Relaxed structures from a DFT study of the reaction O-H* + O-AlEt2* → (O)2AlEt* + C2H6 (later ligand exchange; following O-H* + AlEt3 → O-AlEt2* + C2H6; the grafted Al is bonded to one O and one OH of the surface) on amorphous SiO2 with 4.1 OH per nm²

They can include metastable forms and reference structures, such as a clean host or a free molecule. Learned potentials proposed many of the starting structures, and made any amorphous part.

A slab (AlC2H15O60Si29), relaxed in r2SCAN+rVV10 with the first 34 atoms held:
107
Lattice="12.0481 0 0 -0.1842 12.0409 0 0 0 27.5" pbc="T T F"
H 6.495 8.504 6
H 1.397 2.37 6.221
H 5.891 4.253 6.189
H 11.44 11.547 6.236
O 0.269 11.59 6.618
O 0.771 2.226 6.933
O 8.161 3.645 7.092
H 10.634 4.226 7.212
Si 6.606 3.958 7.436
Si 6.571 8.685 7.449
Si 0.771 0.764 7.654
O 7.192 10.182 7.744
H 2.94 4.14 7.884
Si 9.444 3.98 8.027
O 5.941 2.668 8.148
O 7.549 7.546 8.092
O 5.076 8.57 8.086
O 2.237 0.405 8.21
O 6.488 5.182 8.481
O 9.145 0.083 8.704
O 11.695 0.874 8.784
O 9.067 5.368 8.81
O 3.884 10.753 8.875
O 9.703 2.679 8.951
Si 7.654 6.183 8.968
Si 7.948 10.878 9
Si 3.326 0.06 9.346
Si 10.2 1.178 9.301
Si 4.285 9.267 9.312
O 8.806 9.659 9.647
O 2.968 8.441 9.835
O 6.863 11.426 10.101
O 5.329 9.28 10.562
O 2.308 11.819 10.685
Si 3.011 4.292 9.331
O 3.001 5.888 9.457
O 4.471 1.166 9.661
Si 5.365 2.517 9.672
O 4.386 3.751 9.987
O 1.81 3.577 10.156
O 7.32 6.414 10.537
Si 2.847 7.017 10.571
O 6.518 2.623 10.829
O 10.336 1.087 10.903
Si 9.209 9.473 11.211
O 1.408 6.78 11.283
O 11.73 3.261 11.549
O 10.699 9.98 11.502
O 4.139 7.019 11.567
Si 1.299 3.3 11.672
O 9.001 7.961 11.701
Si 7.108 11.481 11.701
O 9.037 3.175 11.771
Si 10.447 2.356 11.913
Si 4.956 8.397 11.904
Si 7.605 2.436 12.024
Si 7.655 7.092 11.96
Si 2.014 0.269 12.148
O 7.937 0.858 12.074
O 8.198 10.371 12.099
O 1.947 1.903 12.226
O 0.341 11.764 12.386
O 6.405 8.007 12.48
O 1.695 4.562 12.642
O 5.855 11.278 12.702
Si 1.178 6.112 12.752
O 3.953 9.24 12.842
Si 11.438 10.548 12.823
O 7.937 6.085 13.184
O 2.773 11.61 13.273
O 10.705 1.817 13.404
O 11.718 6.143 13.351
O 0.235 9.292 13.383
O 7.165 2.771 13.556
O 1.981 7.158 13.715
O 10.366 11.199 13.879
Si 3.368 10.255 13.959
Si 5.955 11.254 14.349
Si 1.18 8.424 14.386
Si 10.339 0.669 14.478
H 8.052 10.461 14.487
Si 8.248 6.573 14.726
O 9.728 7.243 14.72
O 7.171 10.287 14.84
O 6.238 0.713 14.893
O 8.793 0.941 14.872
Si 7.417 1.812 14.884
Si 11.193 6.581 14.854
O 2.291 9.478 14.893
O 4.59 10.645 14.929
H 4.765 6.194 15.055
H 7.101 8.52 15.097
H 4.066 4.575 15.154
O 7.141 7.573 15.317
O 0.176 7.712 15.442
O 8.257 5.264 15.664
C 4.324 5.463 15.737
O 11.326 0.751 15.753
O 11.154 5.292 15.831
H 10.253 4.987 16.007
H 3.387 5.891 16.101
H 11.448 1.597 16.188
O 7.296 2.723 16.182
Al 6.939 4.38 16.294
C 5.273 5.136 16.91
H 5.482 6.052 17.47
H 4.786 4.445 17.604

A slab (AlC2H15O60Si29), relaxed in r2SCAN+rVV10 with the first 34 atoms held:
107
Lattice="12.0481 0 0 -0.1842 12.0409 0 0 0 27.5" pbc="T T F"
H 6.495 8.504 6
H 1.397 2.37 6.221
H 5.891 4.253 6.189
H 11.44 11.547 6.236
O 0.269 11.59 6.618
O 0.771 2.226 6.933
O 8.161 3.645 7.092
H 10.634 4.226 7.212
Si 6.606 3.958 7.436
Si 6.571 8.685 7.449
Si 0.771 0.764 7.654
O 7.192 10.182 7.744
H 2.94 4.14 7.884
Si 9.444 3.98 8.027
O 5.941 2.668 8.148
O 7.549 7.546 8.092
O 5.076 8.57 8.086
O 2.237 0.405 8.21
O 6.488 5.182 8.481
O 9.145 0.083 8.704
O 11.695 0.874 8.784
O 9.067 5.368 8.81
O 3.884 10.753 8.875
O 9.703 2.679 8.951
Si 7.654 6.183 8.968
Si 7.948 10.878 9
Si 3.326 0.06 9.346
Si 10.2 1.178 9.301
Si 4.285 9.267 9.312
O 8.806 9.659 9.647
O 2.968 8.441 9.835
O 6.863 11.426 10.101
O 5.329 9.28 10.562
O 2.308 11.819 10.685
Si 3.013 4.294 9.33
O 3.007 5.89 9.456
O 4.471 1.165 9.66
Si 5.365 2.516 9.672
O 4.386 3.75 9.987
O 1.81 3.586 10.156
O 7.319 6.415 10.536
Si 2.849 7.018 10.57
O 6.518 2.618 10.828
O 10.336 1.088 10.903
Si 9.205 9.471 11.212
O 1.408 6.783 11.277
O 11.725 3.266 11.54
O 10.693 9.985 11.5
O 4.139 7.022 11.568
Si 1.293 3.306 11.67
O 9.001 7.958 11.705
Si 7.107 11.481 11.702
O 9.033 3.175 11.771
Si 10.445 2.361 11.91
Si 4.958 8.398 11.906
Si 7.603 2.434 12.026
Si 7.655 7.086 11.961
Si 2.01 0.275 12.145
O 7.94 0.856 12.074
O 8.193 10.366 12.1
O 1.943 1.91 12.222
O 0.334 11.776 12.38
O 6.407 8.002 12.485
O 1.68 4.569 12.643
Si 1.169 6.121 12.746
O 5.856 11.278 12.705
O 3.955 9.245 12.843
Si 11.431 10.561 12.818
O 7.938 6.064 13.174
O 11.704 6.166 13.334
O 2.766 11.614 13.27
O 10.708 1.828 13.402
O 0.233 9.308 13.375
O 7.158 2.769 13.553
O 1.97 7.165 13.714
O 10.356 11.211 13.873
Si 3.365 10.262 13.956
Si 1.173 8.437 14.378
Si 5.956 11.248 14.352
Si 10.334 0.681 14.475
H 8.036 10.412 14.484
Si 8.245 6.518 14.722
O 9.709 7.23 14.721
Si 11.188 6.597 14.841
O 7.154 10.259 14.845
O 6.246 0.706 14.896
O 8.794 0.97 14.879
Si 7.404 1.826 14.883
O 2.287 9.484 14.89
O 4.583 10.652 14.93
H 7.054 8.425 15.114
O 7.114 7.481 15.338
O 0.159 7.734 15.432
O 11.328 0.759 15.747
O 8.318 5.206 15.651
O 11.183 5.304 15.818
H 10.286 4.965 15.949
H 11.508 1.616 16.136
O 7.271 2.706 16.204
Al 7.292 4.326 16.687
H 6.658 7.156 17.939
H 5.348 4.994 18.102
C 6.431 5.011 18.273
C 6.871 6.415 18.709
H 7.945 6.459 18.908
H 6.593 4.282 19.076
H 6.36 6.725 19.623
